Relaxed structures from a DFT study of a regular O atom near the interface of amorphous Al2O3 on amorphous InGaZn4O7

They can include metastable forms and reference structures, such as a clean host or a free molecule. Learned potentials proposed many of the starting structures, and made any amorphous part.

A reaction's end (Al52Ga11HIn11O155Zn44, charge +1), relaxed in HSE06:
274
Lattice="11 0 0 0 11 0 0 0 25.5228" pbc="T T T"
Al 3.639 1.349 0.027
Zn 3.572 4.398 0.049
O 5.549 3.938 0.168
O 8.551 7.725 0.159
Zn 0.625 1.383 0.267
Al 10.694 4.583 0.342
Zn 2.216 6.99 0.37
Zn 10.509 7.898 0.443
Zn 5.037 8.582 0.37
Ga 6.644 0.472 0.503
O 7.013 9.708 0.572
In 7.553 5.774 0.684
O 3.172 8.838 0.762
Zn 8.637 2.253 1.426
O 2.987 5.621 1.418
O 5.989 7.188 1.397
O 3.983 1.865 1.68
O 10.449 1.544 1.846
O 6.884 1.353 2.075
O 7.79 3.932 2.058
O 10.874 4.476 2.12
O 0.851 7.61 2.086
In 7.735 8.415 2.126
In 5.729 3.193 2.279
Zn 4.45 6.515 2.393
O 8.582 6.536 2.525
Zn 1.359 5.706 2.581
Zn 2.363 8.915 2.628
Zn 10.761 10.88 2.84
O 9.537 9.349 2.924
O 1.704 10.707 2.947
Ga 3.067 0.966 3.042
Zn 0.345 2.793 3.176
O 4.87 4.869 3.312
In 8.943 4.809 3.642
Zn 10.521 7.729 3.582
O 3.789 7.92 3.615
O 6.95 9.581 3.617
O 4.414 0.025 3.837
O 2.198 2.459 3.783
Zn 6.319 0.649 3.855
O 5.596 2.539 4.352
O 1.962 5.474 4.446
Zn 5.283 8.946 4.443
Ga 8.632 10.002 4.575
O 10.215 3.384 4.697
In 3.427 3.871 4.656
O 10.27 0.145 4.791
Zn 5.76 5.71 4.841
O 0.924 8.38 4.889
O 9.978 6.288 4.988
Zn 2.611 7.327 5.09
O 7.59 5.022 5.286
O 7.675 0.412 5.35
Zn 0.93 10.296 5.393
O 6.341 7.369 5.553
Zn 4.26 0.475 5.723
In 0.392 4.829 5.739
O 8.938 8.598 5.718
Zn 9.422 1.542 5.938
Ga 8.115 6.86 5.898
O 4.653 4.629 6.089
O 2.417 0.234 6.222
In 6.458 3.214 6.191
O 5.082 9.744 6.199
In 10.716 7.904 6.627
O 1.828 3.598 6.673
O 3.253 7.737 6.856
Zn 6.63 10.81 6.913
O 5.375 1.459 7.015
Zn 1.543 1.677 7.056
O 8.193 2.445 7.15
Zn 5.348 8.142 7.242
O 0.572 6.147 7.426
O 0.717 9.502 7.43
Zn 2.803 9.594 7.455
O 10.716 1.478 7.592
O 8.771 6.939 7.709
Zn 4.7 5.117 7.978
O 6.268 4.043 8.193
Zn 2.343 6.788 8.242
O 6.768 9.635 8.438
Ga 1.984 3.849 8.534
O 5.62 6.756 8.537
Zn 4.251 1.195 8.583
Zn 9.715 2.859 8.552
Zn 0.047 10.842 8.654
Zn 7.01 2.373 8.815
O 2.573 2.135 8.902
Zn 7.319 5.627 8.851
O 3.849 10.313 8.933
Zn 10.267 5.716 8.979
O 3.131 5.133 9.122
In 8.336 8.523 9.153
O 8.802 4.472 9.343
O 0.412 4.011 9.433
O 9.519 10.132 9.698
O 2.346 7.764 9.846
O 5.699 1.408 9.937
O 8.579 2.047 10.085
Zn 5.71 10.243 10.089
O 10.463 7.135 10.273
O 1.182 10.97 10.254
O 7.553 7.089 10.412
Zn 5.542 7.279 10.401
In 2.86 9.62 10.699
Ga 8.58 0.376 10.828
In 2.153 1.696 10.983
Ga 8.438 3.681 11.116
Ga 1.102 7.272 11.071
Zn 3.483 5.106 11.241
O 4.771 8.844 11.239
Ga 5.415 2.474 11.398
O 6.619 3.893 11.359
Zn 0.422 4.401 11.402
Zn 10.798 9.975 11.407
O 7.196 10.373 11.357
O 3.714 3.184 11.51
Zn 8.997 6.959 11.734
O 3.485 0.322 11.826
O 9.612 4.937 11.847
O 4.957 6.145 11.947
O 1.72 5.778 12.055
O 1.213 8.819 12.054
O 9.801 0.426 12.18
O 0.739 2.655 12.166
O 9.423 8.651 12.658
Zn 6.48 5.299 12.781
O 8.471 2.638 12.895
Zn 4.739 7.853 12.977
Zn 7.762 9.584 13.023
O 5.636 1.633 13.136
Ga 10.197 1.974 13.131
Al 4.119 0.543 13.424
O 8.008 6.24 13.616
Zn 0.038 8.587 13.702
Zn 9.675 5.29 13.8
O 3.02 7.541 13.889
Al 2.02 6.081 14.037
Ga 7.121 2.423 14.113
Zn 4.312 3.263 14.074
O 6.349 8.331 14.099
Zn 1.571 2.696 14.155
O 2.731 4.439 14.243
O 0.239 6.676 14.248
O 3.193 1.671 14.298
O 6.19 4.068 14.341
O 4.232 9.993 14.338
O 0.194 1.258 14.444
O 10.547 3.744 14.399
O 7.224 10.639 14.608
Al 2.865 8.929 14.949
O 1.248 9.638 14.86
Al 7.569 7.317 14.972
Al 5.798 9.763 15.237
Al 0.373 0.01 15.578
O 7.804 1.89 15.77
O 9.02 7.839 15.862
Al 8.133 0.182 15.978
O 4.35 5.693 16.02
O 1.842 6.022 16.01
O 9.721 10.427 15.98
Al 10.763 3.786 16.113
Al 5.896 4.777 16.055
Al 0.205 6.711 16.067
O 4.595 3.252 16.164
Al 2.971 4.439 16.151
O 6.813 6.374 16.23
O 1.494 3.272 16.272
O 5.333 0.17 16.545
O 10.108 5.43 16.593
O 3.185 8.416 16.595
O 6.337 8.895 16.691
O 7.395 4.162 16.988
Al 9.725 8.965 16.98
O 0.898 0.554 17.085
Al 4.841 1.786 17.103
O 0.324 8.192 17.075
O 9.847 2.898 17.256
Al 3.492 6.498 17.398
Al 1.613 2.017 17.537
Al 7.962 2.543 17.515
Al 8.55 5.374 17.537
O 7.733 0.001 17.722
Al 6.412 7.453 17.78
Al 1.918 8.648 17.816
O 3.283 1.543 17.933
O 3.071 4.729 17.94
Al 6.073 10.234 17.948
O 6.17 2.33 18.208
O 5.005 6.58 18.441
O 7.769 6.596 18.562
O 2.399 7.197 18.628
O 9.486 9.442 18.687
O 2.206 10.024 18.835
O 1.09 2.945 18.943
O 8.789 1.902 19.085
Al 10.191 3.089 19.102
O 9.177 4.601 19.113
O 6 8.828 19.076
Al 8.933 0.145 19.206
Al 3.313 0.339 19.221
O 5.068 0.117 19.294
Al 2.51 4.186 19.487
Al 5.746 3.102 19.714
O 3.955 3.112 20.106
O 6.448 4.697 20.059
O 1.131 5.287 20.083
Al 8.165 5.648 20.14
Al 5.181 5.932 20.067
Al 9.991 8.556 20.109
O 0.711 8.406 20.183
O 10.676 0.229 20.283
Al 2.018 6.952 20.332
Al 1.203 10.136 20.409
O 9.245 7.078 20.489
O 7.753 10.809 20.538
O 3.566 5.578 20.637
Al 5.046 8.64 20.552
Al 6.081 0.334 20.787
O 2.46 0.424 20.772
O 10.512 3.013 20.953
O 3.321 8.336 20.971
O 5.917 2.049 21.135
O 5.86 7.155 21.184
Al 0.572 4.334 21.422
O 5.325 9.985 21.649
Al 10.75 1.415 21.667
O 9.553 9.241 21.747
Al 4.27 2.631 21.837
O 2.193 3.749 22.042
O 8.382 5.539 22.033
O 1.838 6.638 22.137
Al 9.006 7.262 22.217
Al 8.369 10.505 22.189
O 1.018 10.039 22.338
Al 3.283 5.331 22.497
Al 2.374 0.321 22.562
O 9.251 1.081 22.569
Al 2.978 8.067 22.735
O 3.98 1.145 22.76
O 4.723 4.081 22.809
O 1.077 1.6 22.917
O 6.872 0.287 23.024
O 10.793 4.795 22.962
O 7.636 8.005 22.989
Al 5.965 7.214 23.052
O 4.21 6.822 23.155
O 10.434 7.457 23.259
Al 10.729 9.232 23.297
O 7.555 3.373 23.428
Al 8.97 4.577 23.352
Al 5.07 10.567 23.369
Al 7.887 1.668 23.541
O 3.282 9.844 23.481
Al 0.835 6.326 23.651
Al 1.659 3.258 23.767
Al 6.04 4.246 23.993
O 8.951 9.935 24.005
O 2.283 5.087 24.078
O 5.74 8.837 24.102
O 6.568 5.901 24.174
O 1.922 7.88 24.199
Al 7.595 8.796 24.6
H 9.064 10.678 24.622
O 3.039 2.741 24.754
O 0.279 9.544 25.025
Al 2.119 9.582 24.987
O 5.072 0.422 25.059
O 0.415 3.169 25.1
O 9.081 4.727 25.127
O 8.126 1.322 25.244
O 0.343 6.152 25.412
O 2.19 0.327 25.471
